Relaxed structures: Al0.875Ga0.125Sb/In0.625Al0.375As on AlP0.125Sb0.875(001)

Each layer is strained to the substrate's lattice, and an alloy is one quasirandom cell.

Bulk Al0.875Ga0.125Sb, strained in its (001) plane (Al0.875Ga0.125Sb), relaxed in r2SCAN+rVV10:
{"group": "C2", "cell": {"a": 12.154, "b": 12.154, "c": 12.477, "beta": 90.0}, "sites": [["Al", "4c", 0.1247, 0.6251, 0.8747], ["Al", "4c", 0.1249, 0.3753, 0.6245], ["Al", "4c", 0.1249, 0.8747, 0.1254], ["Al", "4c", 0.1251, 0.3753, 0.1253], ["Al", "4c", 0.1251, 0.8747, 0.6249], ["Al", "4c", 0.1253, 0.1249, 0.8747], ["Al", "4c", 0.1253, 0.1251, 0.3753], ["Ga", "4c", 0.1247, 0.625, 0.3754], ["Sb", "2a", 0, 0.2502, 0], ["Sb", "2a", 0, 0.75, 0], ["Sb", "2b", 0, 0.25, 0.5], ["Sb", "2b", 0, 0.7492, 0.5], ["Sb", "4c", 0.0001, 0.9999, 0.2503], ["Sb", "4c", 0.0004, 0.5004, 0.2507], ["Sb", "4c", 0.2495, 0.7497, 0.251], ["Sb", "4c", 0.2496, 0.5004, 0.4993], ["Sb", "4c", 0.2499, 0.4999, 0.9997], ["Sb", "4c", 0.25, 0.25, 0.25]]}

Bulk In0.625Al0.375As, strained in its (001) plane (In0.625Al0.375As), relaxed in r2SCAN+rVV10:
{"group": "Pm", "cell": {"a": 8.594, "b": 8.594, "c": 11.506, "beta": 90.0}, "sites": [["Al", "1a", 0.5036, 0, 0.5682], ["Al", "1b", 0.5033, 0.5, 0.5673], ["Al", "1b", 0.504, 0.5, 0.0576], ["Al", "1b", 0.9961, 0.5, 0.5662], ["Al", "2c", 0.7461, 0.2538, 0.8081], ["As", "1a", 0.25, 0, 0.1872], ["As", "1a", 0.262, 0, 0.6822], ["As", "1a", 0.7365, 0, 0.6969], ["As", "1a", 0.7501, 0, 0.1924], ["As", "1b", 0.2496, 0.5, 0.6721], ["As", "1b", 0.2629, 0.5, 0.1771], ["As", "1b", 0.7371, 0.5, 0.1821], ["As", "1b", 0.7497, 0.5, 0.6871], ["As", "2c", 0.5011, 0.25, 0.4557], ["As", "2c", 0.5121, 0.2627, 0.9349], ["As", "2c", 0.9884, 0.2499, 0.9249], ["As", "2c", 0.9994, 0.2629, 0.4454], ["In", "1a", 0.5038, 0, 0.058], ["In", "1a", 0.9951, 0, 0.5672], ["In", "1a", 0.9962, 0, 0.0577], ["In", "1b", 0.9964, 0.5, 0.0573], ["In", "2c", 0.2542, 0.2544, 0.808], ["In", "2c", 0.2547, 0.2543, 0.3166], ["In", "2c", 0.7457, 0.2544, 0.318]]}

A superlattice of the two layers (28 Al, 24 As, 3 Ga, 17 In and 24 Sb atoms), relaxed in r2SCAN:
96
Lattice="8.5942 0 0 0 8.5942 0 0 0 35.9761" pbc="T T T"
Al 0.013 0.001 0.818
Al 0.014 4.297 0.841
Al 4.286 0.001 0.856
Ga 4.287 4.297 0.905
Sb 2.139 0.002 2.4
Sb 6.456 0 2.373
Sb 2.138 4.295 2.421
Sb 6.458 4.297 2.394
Al 6.449 2.142 3.935
Al 6.449 6.452 3.934
Al 2.147 2.142 3.959
Al 2.147 6.452 3.952
Sb 4.306 2.146 5.498
Sb 8.586 2.147 5.504
Sb 4.303 6.448 5.491
Sb 8.59 6.447 5.498
Al 4.302 4.3 7.046
Al 8.59 4.3 7.048
Al 4.302 8.591 7.049
Al 8.589 8.591 7.055
Sb 2.151 0 8.595
Sb 2.148 4.296 8.592
Sb 6.447 4.303 8.606
Sb 6.443 8.586 8.609
Al 2.147 2.149 10.147
Al 2.146 6.444 10.143
Al 6.447 2.149 10.152
Ga 6.444 6.443 10.15
Sb 0 2.139 11.701
Sb 4.297 2.153 11.694
Sb 4.302 6.44 11.686
Sb 8.587 6.454 11.692
Ga 4.3 4.3 13.226
Al 8.589 4.299 13.23
Al 4.302 8.592 13.235
Al 8.589 8.591 13.268
Sb 6.427 0 14.811
Sb 2.157 4.3 14.762
Sb 6.435 4.297 14.773
Sb 2.167 8.59 14.798
Al 2.173 2.162 16.33
Al 6.42 2.163 16.347
Al 2.173 6.431 16.337
Al 6.42 6.431 16.347
Sb 0.006 2.146 17.83
Sb 0.005 6.448 17.833
Sb 4.29 2.233 17.916
Sb 4.291 6.361 17.919
In 0.01 0.001 19.588
In 4.288 0.001 19.575
In 0.008 4.296 19.574
Al 4.286 4.296 19.569
As 2.26 4.297 20.992
As 6.332 4.297 20.953
As 2.153 0 21.115
As 6.443 0.001 21.079
In 6.407 2.187 22.533
In 6.407 6.407 22.532
In 2.192 2.185 22.583
In 2.192 6.409 22.582
As 8.573 2.262 24.022
As 8.573 6.333 24.021
As 4.324 2.15 24.145
As 4.324 6.445 24.144
Al 4.335 0 25.43
In 8.543 0 25.416
Al 4.334 4.297 25.418
Al 8.552 4.298 25.406
As 2.146 4.298 26.607
As 2.253 0 26.727
As 6.442 4.297 26.791
As 6.327 0 26.91
In 2.189 2.189 28.171
Al 6.411 2.185 28.172
In 2.189 6.406 28.171
Al 6.411 6.41 28.172
As 8.493 2.149 29.501
As 8.493 6.445 29.5
As 4.406 2.266 29.63
As 4.406 6.329 29.63
In 4.339 0 31.023
In 8.551 0 31.017
In 8.554 4.297 31.018
Al 4.34 4.298 31.05
As 2.243 4.297 32.389
As 2.148 0 32.476
As 6.35 4.298 32.487
As 6.446 0 32.576
In 2.172 2.174 33.965
In 6.427 2.175 34.037
In 2.172 6.421 33.965
In 6.427 6.42 34.038
As 0.022 2.165 35.514
As 0.022 6.43 35.516
As 4.279 2.158 35.558
As 4.278 6.436 35.559
